Relaxed structures: In0.8125Al0.125Ga0.0625As/In0.25Al0.75As0.25Sb0.75 on In0.875Al0.125As(001)

Each layer is strained to the substrate's lattice, and an alloy is one quasirandom cell.

A superlattice of the two layers (Al21As32GaIn26Sb16), relaxed in r2SCAN:
96
Lattice="8.5334 0 0 0 8.5334 0 0 0 36.5796" pbc="T T T"
Al 4.321 4.293 0.636
In 4.279 8.496 0.583
In 8.477 4.306 0.81
In 8.532 8.48 0.755
As 2.273 4.255 2.075
As 2.184 0.01 2.18
As 6.249 4.382 2.223
As 6.357 8.41 2.241
In 6.361 2.132 3.652
In 2.181 2.16 3.694
In 2.177 6.373 3.652
Al 6.355 6.393 3.678
As 4.365 6.401 5.135
As 8.437 6.388 5.052
As 8.516 2.138 5.175
As 4.292 2.131 5.258
In 4.306 4.307 6.726
In 8.492 4.305 6.682
In 4.3 8.491 6.728
In 8.492 8.49 6.685
As 2.123 4.277 8.189
As 2.13 8.528 8.203
As 6.409 4.365 8.305
As 6.395 8.431 8.32
In 2.153 2.143 9.744
In 6.385 2.142 9.747
In 2.149 6.396 9.736
Ga 6.383 6.386 9.743
As 8.433 6.417 11.132
As 8.527 2.116 11.249
As 4.365 6.319 11.219
As 4.28 2.222 11.334
Al 4.298 4.305 12.693
In 8.507 4.305 12.69
In 4.318 8.502 12.755
In 8.476 8.494 12.752
As 2.231 4.299 14.076
As 6.305 4.374 14.161
As 2.125 8.522 14.217
As 6.402 8.449 14.39
In 2.138 2.181 15.668
In 6.394 2.232 15.719
Al 6.389 6.324 15.69
In 2.138 6.37 15.71
As 4.38 6.291 17.133
As 8.417 6.278 17.145
As 4.25 2.251 17.237
As 0.013 2.26 17.255
Al 4.207 4.305 18.605
In 4.37 8.511 18.579
In 8.405 8.507 18.632
Al 0.062 4.306 18.66
As 2.17 4.393 20.041
Sb 6.366 4.258 20.16
Sb 2.152 8.433 20.197
As 6.35 0.008 20.307
In 2.221 2.264 21.646
Al 6.289 2.064 21.691
Al 2.246 6.272 21.678
Al 6.288 6.467 21.659
As 4.285 6.381 23.139
Sb 8.52 6.384 23.119
As 4.351 2.136 23.23
Sb 8.451 2.136 23.224
Al 4.316 4.28 24.549
Al 4.289 8.506 24.552
Al 8.496 4.293 24.722
Al 8.523 8.495 24.721
Sb 2.177 4.339 26.144
Sb 6.362 4.276 26.245
Sb 2.181 8.445 26.169
Sb 6.365 8.526 26.275
In 2.138 2.126 27.836
Al 6.394 2.169 27.843
Al 2.147 6.391 27.821
Al 6.392 6.369 27.84
Sb 0.001 6.336 29.41
Sb 4.269 6.318 29.39
Sb 4.349 2.225 29.491
Sb 8.452 2.208 29.52
Al 0.083 4.308 31.133
Al 4.191 4.305 31.09
In 4.375 8.508 31.084
In 8.398 8.504 31.193
As 2.171 4.358 32.53
Sb 6.37 4.285 32.618
Sb 2.177 8.456 32.739
As 6.32 8.52 32.852
Al 6.265 2.094 34.173
In 2.248 2.283 34.206
Al 2.275 6.242 34.157
Al 6.27 6.438 34.195
Sb 0.018 6.363 35.555
Sb 8.422 2.151 35.681
As 4.266 6.262 35.66
As 4.385 2.253 35.77
